Relaxed structures: Pm-3m CuAu3(100) on Fm-3m TaN(100)

5 cells of CuAu3(100) on 8 of TaN(100), with [02-1] along [001]; the film is strained by −1.8% and −1.8% in the plane and +2.9% along its normal. The learned potential PET-MAD placed the film on the substrate, for up to three pairs of terminations. DFT then relaxed up to 6 Å on each side of the interface, with the rest of the substrate held and the rest of the film rigid, and the same atoms of each slab alone.

The interface (45 Au, 15 Cu, 48 N and 48 Ta atoms), relaxed in r2SCAN+rVV10:
156
Lattice="6.2063 6.2063 0 -6.2063 6.2063 0 0 0 38.4" pbc="T T F"
N -0.277 3.003 7.183
N 2.826 3.003 7.183
N -3.381 6.106 7.183
N -0.277 6.106 7.183
N 2.826 6.106 7.183
N 5.929 6.106 7.183
N -0.277 9.209 7.183
N 2.826 9.209 7.183
Ta 1.272 1.448 7.544
Ta -1.831 4.551 7.544
Ta 1.272 4.551 7.544
Ta 4.376 4.551 7.544
Ta -1.831 7.654 7.544
Ta 1.272 7.654 7.544
Ta 4.376 7.654 7.544
Ta 1.272 10.757 7.544
Ta -0.238 3.025 9.47
Ta 2.865 3.025 9.47
Ta -3.341 6.128 9.47
Ta -0.238 6.128 9.47
Ta 2.865 6.128 9.47
Ta 5.969 6.128 9.47
Ta -0.238 9.231 9.47
Ta 2.865 9.231 9.47
N 1.314 1.476 9.721
N -1.789 4.58 9.721
N 1.314 4.58 9.721
N 4.418 4.579 9.721
N -1.789 7.683 9.721
N 1.314 7.683 9.721
N 4.418 7.683 9.721
N 1.314 10.786 9.721
N -0.301 3.011 11.725
N 2.802 3.011 11.725
N -3.404 6.114 11.725
N -0.301 6.114 11.725
N 2.802 6.114 11.725
N 5.905 6.114 11.725
N -0.301 9.217 11.725
N 2.802 9.217 11.725
Ta 1.259 1.462 11.936
Ta -1.844 4.565 11.936
Ta 1.259 4.565 11.936
Ta 4.362 4.565 11.936
Ta -1.844 7.668 11.936
Ta 1.259 7.668 11.936
Ta 4.362 7.668 11.936
Ta 1.259 10.771 11.936
Ta 2.812 5.909 13.946
Ta -3.203 6.072 13.94
Ta -0.08 9.217 13.941
Ta -0.232 2.833 13.954
Ta 2.83 3.212 14.009
N -1.802 4.322 14.012
Ta -0.437 6.103 14.025
Ta 5.937 6.297 14.007
N 1.276 7.451 14.036
N -4.691 7.64 14.032
N 4.169 7.667 14.02
N -1.83 7.862 14.027
Ta 2.636 9.217 14.008
N -1.609 10.776 14.023
N 1.272 10.965 14.108
N 1.086 4.548 14.171
Ta 1.146 1.47 16.143
Ta -1.852 4.682 16.109
Ta -1.795 7.535 16.148
Ta 1.23 7.792 16.149
N 2.845 2.916 16.175
N -0.325 3.096 16.221
Ta 4.294 4.604 16.154
N 5.955 6.034 16.243
N -3.47 6.161 16.179
N 2.791 6.227 16.183
Ta 4.501 7.619 16.151
N -0.404 9.249 16.18
N 2.954 9.172 16.179
N -0.203 6.1 16.348
Ta 1.301 10.695 16.3
Ta 1.315 4.557 16.386
N -1.851 4.62 18.23
N -1.865 7.679 18.221
N 4.425 7.671 18.21
N 1.199 1.412 18.3
N 4.387 4.617 18.315
N 1.264 7.629 18.254
Ta 2.689 3.136 18.38
Ta -3.513 6.03 18.405
Ta 2.765 6.03 18.376
Ta -0.205 9.281 18.4
Ta 2.68 9.371 18.359
N 1.061 10.896 18.442
Ta -0.186 3.073 18.469
N 1.185 4.69 18.698
Ta -0.408 6.137 18.78
Ta 5.824 6.209 18.993
Au -1.095 4.133 20.924
Au 3.794 6.544 20.922
Cu -2.221 6.623 20.921
Au 0.112 7.96 20.891
Cu 0.125 1.739 21.022
Au 2.756 2.885 21.047
Cu 1.345 5.366 20.994
Au -4.67 5.605 21.007
Cu -0.99 10.415 21.026
Cu 2.631 9.192 21.11
Au -0.441 6.041 23.045
Au 2.022 7.274 23.03
Au -1.705 2.306 23.082
Au 0.786 3.542 23.1
Au -2.912 4.809 23.127
Au 5.76 6.046 23.066
Au 0.804 9.779 23.069
Au 3.264 4.795 23.166
Au -4.143 7.298 23.215
Au -1.66 8.532 23.19
Cu 0.166 1.688 25.176
Au 2.644 2.953 25.231
Au -1.059 4.19 25.181
Au -4.805 5.39 25.192
Cu 1.407 5.421 25.173
Cu -2.272 6.667 25.195
Au 3.902 6.686 25.178
Au 0.231 7.889 25.179
Cu 2.67 9.143 25.181
Cu -1.066 10.399 25.182
Au -1.68 2.318 27.267
Au 0.803 3.56 27.267
Au -2.921 4.801 27.267
Au 3.285 4.801 27.267
Au -0.439 6.042 27.267
Au 5.768 6.043 27.267
Au -4.162 7.283 27.267
Au 2.044 7.284 27.267
Au -1.68 8.525 27.267
Au 0.803 9.766 27.267
Cu 0.183 1.699 29.347
Au 2.666 2.939 29.309
Au -1.058 4.18 29.309
Au -4.781 5.421 29.309
Cu 1.424 5.423 29.347
Cu -2.3 6.664 29.347
Au 3.907 6.662 29.309
Au 0.184 7.904 29.309
Cu 2.665 9.147 29.347
Cu -1.059 10.388 29.347
Au -1.677 2.315 31.352
Au 0.806 3.557 31.351
Au -2.918 4.798 31.351
Au 3.288 4.798 31.352
Au -0.436 6.039 31.352
Au 5.771 6.039 31.351
Au -4.16 7.28 31.352
Au 2.047 7.28 31.351
Au -1.677 8.521 31.351
Au 0.806 9.763 31.352

The strained slab of Pm-3m CuAu3(100) alone (45 Au and 15 Cu atoms), relaxed in r2SCAN+rVV10:
60
Lattice="6.2063 6.2063 0 -6.2063 6.2063 0 0 0 24" pbc="T T F"
Au 2.741 2.867 6.855
Au -0.982 4.108 6.855
Au -4.706 5.35 6.855
Au 3.983 6.591 6.855
Au 0.259 7.832 6.855
Cu 0.259 1.626 7.043
Cu 1.5 5.35 7.043
Cu -2.224 6.591 7.043
Cu 2.742 9.074 7.043
Cu -0.982 10.315 7.043
Au -1.603 2.247 8.943
Au 0.879 3.488 8.943
Au -2.844 4.729 8.943
Au 3.362 4.729 8.943
Au -0.362 5.97 8.943
Au 5.844 5.97 8.943
Au -4.086 7.212 8.943
Au 2.121 7.212 8.943
Au -1.603 8.453 8.943
Au 0.879 9.694 8.943
Cu 0.259 1.627 10.992
Au 2.741 2.867 11.019
Au -0.982 4.109 11.019
Au -4.706 5.35 11.019
Cu 1.5 5.35 10.992
Cu -2.224 6.592 10.992
Au 3.983 6.591 11.019
Au 0.259 7.832 11.019
Cu 2.741 9.074 10.992
Cu -0.983 10.316 10.992
Au -1.603 2.247 13.078
Au 0.88 3.489 13.079
Au -2.843 4.73 13.079
Au 3.362 4.729 13.078
Au -0.361 5.97 13.078
Au 5.845 5.971 13.079
Au -4.085 7.212 13.078
Au 2.122 7.212 13.079
Au -1.602 8.454 13.079
Au 0.88 9.694 13.078
Au 2.744 2.867 15.12
Au -0.98 4.108 15.12
Au -4.704 5.35 15.12
Au 3.985 6.591 15.12
Au 0.261 7.832 15.12
Cu 0.26 1.627 15.158
Cu 1.501 5.351 15.158
Cu -2.223 6.593 15.158
Cu 2.743 9.075 15.158
Cu -0.981 10.316 15.158
Au -1.6 2.243 17.163
Au 0.883 3.485 17.162
Au -2.841 4.726 17.162
Au 3.365 4.726 17.163
Au -0.358 5.967 17.163
Au 5.848 5.967 17.162
Au -4.082 7.208 17.163
Au 2.124 7.209 17.162
Au -1.6 8.45 17.162
Au 0.883 9.691 17.163

The interface (45 Au, 15 Cu, 48 N and 48 Ta atoms), relaxed in r2SCAN+rVV10:
156
Lattice="6.2063 6.2063 0 -6.2063 6.2063 0 0 0 38.4" pbc="T T F"
N -0.277 3.003 7.09
N 2.826 3.003 7.09
N -3.381 6.106 7.09
N -0.277 6.106 7.09
N 2.826 6.106 7.09
N 5.929 6.106 7.09
N -0.277 9.209 7.09
N 2.826 9.209 7.09
Ta 1.272 1.448 7.452
Ta -1.831 4.551 7.452
Ta 1.272 4.551 7.452
Ta 4.376 4.551 7.452
Ta -1.831 7.654 7.452
Ta 1.272 7.654 7.452
Ta 4.376 7.654 7.452
Ta 1.272 10.757 7.452
Ta -0.238 3.025 9.377
Ta 2.865 3.025 9.377
Ta -3.341 6.128 9.377
Ta -0.238 6.128 9.377
Ta 2.865 6.128 9.377
Ta 5.969 6.128 9.377
Ta -0.238 9.231 9.377
Ta 2.865 9.231 9.377
N 1.314 1.476 9.628
N -1.789 4.58 9.628
N 1.314 4.58 9.628
N 4.418 4.579 9.628
N -1.789 7.683 9.628
N 1.314 7.683 9.628
N 4.418 7.683 9.628
N 1.314 10.786 9.628
N -0.301 3.011 11.632
N 2.802 3.011 11.632
N -3.404 6.114 11.632
N -0.301 6.114 11.632
N 2.802 6.114 11.632
N 5.905 6.114 11.632
N -0.301 9.217 11.632
N 2.802 9.217 11.632
Ta 1.259 1.462 11.843
Ta -1.844 4.565 11.843
Ta 1.259 4.565 11.843
Ta 4.362 4.565 11.843
Ta -1.844 7.668 11.843
Ta 1.259 7.668 11.843
Ta 4.362 7.668 11.843
Ta 1.259 10.771 11.843
Ta -3.169 6.129 13.848
Ta -0.274 2.816 13.857
Ta 2.84 3.189 13.926
N -1.823 4.356 13.942
N 1.079 4.576 13.923
Ta 2.882 5.944 13.85
Ta -0.466 6.128 13.921
Ta 5.938 6.312 13.92
N 1.312 7.434 13.935
N -4.71 7.67 13.933
Ta -0.093 9.185 13.858
Ta 2.653 9.221 13.917
N 1.282 10.981 13.931
N 4.191 7.67 14.032
N -1.816 7.868 14.038
N -1.587 10.746 13.95
Ta 1.406 4.519 16.043
Ta 1.182 1.515 16.058
N -0.309 3.135 16.096
Ta 4.25 4.582 16.064
Ta -1.875 4.666 16.076
N 5.97 6.008 16.087
N -0.153 6.08 16.083
N -3.496 6.158 16.095
N 2.778 6.211 16.099
Ta 1.271 7.794 16.056
N 2.904 9.204 16.142
N -0.362 9.271 16.106
Ta 1.321 10.653 16.06
N 2.858 2.935 16.18
Ta -1.802 7.598 16.237
Ta 4.444 7.646 16.232
N 1.311 4.589 18.124
N 1.306 10.768 18.127
N 1.28 1.553 18.197
N -1.902 4.523 18.203
N 4.319 4.516 18.208
N 1.297 7.763 18.199
Ta -0.393 2.936 18.286
Ta -3.286 6.2 18.305
Ta 2.923 6.207 18.316
Ta -0.408 6.254 18.26
Ta 5.792 6.261 18.261
Ta -0.371 9.129 18.3
N -1.998 7.812 18.423
N 4.2 7.84 18.399
Ta 2.71 3.119 18.835
Ta 2.693 9.318 18.924
Au 0.772 3.662 20.904
Au 0.719 9.807 20.923
Au 3.261 4.925 20.97
Au -3.016 4.97 20.969
Au -0.449 6.154 21.028
Au 5.752 6.163 21.024
Au -4.191 7.414 20.997
Au 2.085 7.374 21.005
Au -1.681 2.516 21.099
Au -1.729 8.646 21.11
Au 0.173 1.805 23.138
Cu 2.645 3.049 23.129
Cu -4.81 5.548 23.143
Au 1.395 5.509 23.113
Au -2.319 6.723 23.137
Cu 3.875 6.78 23.145
Au 2.585 9.289 23.108
Au -1.05 10.538 23.129
Cu -1.069 4.285 23.154
Cu 0.151 7.998 23.152
Au -1.712 2.422 25.193
Au 0.783 3.668 25.208
Au -2.942 4.901 25.215
Au 3.264 4.902 25.198
Au -0.458 6.149 25.229
Au 5.744 6.155 25.235
Au -4.183 7.394 25.208
Au 2.017 7.391 25.192
Au -1.707 8.63 25.191
Au 0.777 9.876 25.216
Au 0.16 1.803 27.282
Cu 2.639 3.046 27.298
Cu -1.084 4.287 27.298
Cu -4.808 5.529 27.298
Au 1.401 5.527 27.282
Au -2.323 6.768 27.282
Cu 3.881 6.77 27.298
Cu 0.157 8.011 27.298
Au 2.642 9.251 27.282
Au -1.081 10.492 27.282
Au -1.699 2.423 29.356
Au 0.782 3.664 29.357
Au -2.942 4.905 29.357
Au 3.265 4.905 29.356
Au -0.458 6.147 29.356
Au 5.747 6.147 29.357
Au -4.182 7.388 29.356
Au 2.023 7.388 29.357
Au -1.701 8.629 29.357
Au 0.783 9.87 29.356
Cu 2.646 3.045 31.258
Cu -1.078 4.286 31.258
Cu -4.802 5.527 31.258
Cu 3.887 6.769 31.258
Cu 0.163 8.01 31.258
Au 0.162 1.802 31.478
Au 1.403 5.526 31.478
Au -2.321 6.767 31.478
Au 2.644 9.249 31.478
Au -1.08 10.491 31.478

The strained slab of Pm-3m CuAu3(100) alone (45 Au and 15 Cu atoms), relaxed in r2SCAN+rVV10:
60
Lattice="6.2063 6.2063 0 -6.2063 6.2063 0 0 0 24" pbc="T T F"
Au -1.476 2.422 6.831
Au 1.007 3.664 6.831
Au -2.717 4.905 6.831
Au 3.489 4.905 6.831
Au -0.235 6.146 6.831
Au 5.972 6.146 6.831
Au -3.959 7.387 6.831
Au 2.248 7.387 6.831
Au -1.476 8.629 6.831
Au 1.006 9.87 6.831
Cu 2.868 3.044 8.803
Cu -0.856 4.285 8.803
Cu -4.579 5.526 8.803
Cu 4.109 6.768 8.803
Cu 0.386 8.009 8.803
Au 0.386 1.802 8.855
Au 1.627 5.526 8.855
Au -2.097 6.767 8.855
Au 2.868 9.25 8.855
Au -0.856 10.491 8.855
Au -1.476 2.423 10.905
Au 1.006 3.665 10.905
Au -2.718 4.906 10.905
Au 3.489 4.906 10.905
Au -0.235 6.147 10.905
Au 5.971 6.147 10.905
Au -3.959 7.388 10.905
Au 2.247 7.388 10.905
Au -1.477 8.63 10.905
Au 1.006 9.871 10.905
Au 0.386 1.803 12.967
Cu 2.866 3.046 12.982
Cu -0.858 4.287 12.982
Cu -4.582 5.528 12.982
Au 1.628 5.527 12.967
Au -2.096 6.768 12.967
Cu 4.107 6.769 12.982
Cu 0.383 8.011 12.982
Au 2.869 9.251 12.967
Au -0.855 10.492 12.967
Au -1.473 2.422 15.041
Au 1.008 3.664 15.042
Au -2.715 4.905 15.042
Au 3.492 4.905 15.041
Au -0.232 6.146 15.041
Au 5.973 6.146 15.042
Au -3.956 7.388 15.041
Au 2.25 7.388 15.042
Au -1.474 8.629 15.042
Au 1.01 9.87 15.041
Cu 2.872 3.045 16.942
Cu -0.852 4.286 16.942
Cu -4.575 5.527 16.942
Cu 4.113 6.769 16.942
Cu 0.39 8.01 16.942
Au 0.388 1.802 17.163
Au 1.629 5.525 17.163
Au -2.094 6.766 17.163
Au 2.871 9.249 17.163
Au -0.853 10.49 17.163
